Relaxed structures: SnO on WSe2

In the stack, the two sheets are strained by up to about 3% to share a cell.

The stack (O20Se30Sn20W15), relaxed in r2SCAN+rVV10:
85
Lattice="11.9001 0 0 -0.2294 11.8979 0 0 0 23.5211" pbc="T T F"
Se 6.872 0.263 7
Se 3.684 1.055 7
Se 0.495 1.849 7.001
Se 9.206 2.642 7
Se 6.017 3.436 7
Se 2.828 4.227 6.997
Se 11.54 5.021 6.996
Se 8.351 5.815 6.996
Se 5.164 6.608 6.996
Se 1.975 7.402 6.997
Se 10.687 8.196 6.997
Se 7.498 8.99 6.998
Se 4.309 9.781 6.999
Se 1.12 10.574 6.999
Se 9.831 11.368 6.999
W 11.896 0.003 8.669
W 8.708 0.796 8.669
W 5.519 1.589 8.67
W 2.332 2.383 8.67
W 11.043 3.177 8.668
W 7.853 3.969 8.668
W 4.664 4.763 8.665
W 1.476 5.556 8.662
W 10.188 6.351 8.661
W 7.001 7.143 8.662
W 3.812 7.934 8.665
W 0.622 8.727 8.666
W 9.333 9.52 8.667
W 6.144 10.315 8.668
W 2.955 11.108 8.668
Se 6.873 0.26 10.339
Se 3.685 1.056 10.341
Se 0.497 1.851 10.343
Se 9.207 2.644 10.342
Se 6.016 3.439 10.34
Se 2.827 4.233 10.334
Se 11.54 5.026 10.328
Se 8.355 5.818 10.327
Se 5.168 6.607 10.33
Se 1.978 7.399 10.335
Se 10.686 8.193 10.338
Se 7.495 8.987 10.339
Se 4.305 9.779 10.337
Se 1.117 10.57 10.335
Se 9.83 11.363 10.336
Sn 10.414 0.767 14.158
Sn 6.822 1.953 14.158
Sn 3.228 3.142 14.159
Sn 11.535 4.33 14.163
Sn 7.939 5.521 14.164
Sn 4.344 6.714 14.162
Sn 0.754 7.904 14.159
Sn 9.064 9.095 14.157
Sn 5.473 10.285 14.158
Sn 1.88 11.475 14.158
O 0.31 0.169 15.329
O 6.26 0.17 15.347
O 2.667 1.359 15.348
O 8.617 1.36 15.33
O 5.025 2.549 15.331
O 10.974 2.549 15.349
O 1.433 3.74 15.332
O 7.381 3.739 15.35
O 3.788 4.929 15.346
O 9.738 4.93 15.33
O 0.195 6.118 15.346
O 6.143 6.119 15.33
O 2.55 7.309 15.331
O 8.503 7.308 15.346
O 4.91 8.499 15.346
O 10.859 8.498 15.331
O 1.317 9.689 15.347
O 7.268 9.688 15.331
O 3.675 10.877 15.329
O 9.624 10.879 15.345
Sn 4.463 0.763 16.519
Sn 0.872 1.954 16.52
Sn 9.177 3.146 16.52
Sn 5.584 4.335 16.52
Sn 1.991 5.524 16.52
Sn 10.298 6.713 16.519
Sn 6.708 7.904 16.519
Sn 3.112 9.096 16.519
Sn 11.42 10.284 16.519
Sn 7.827 11.473 16.52
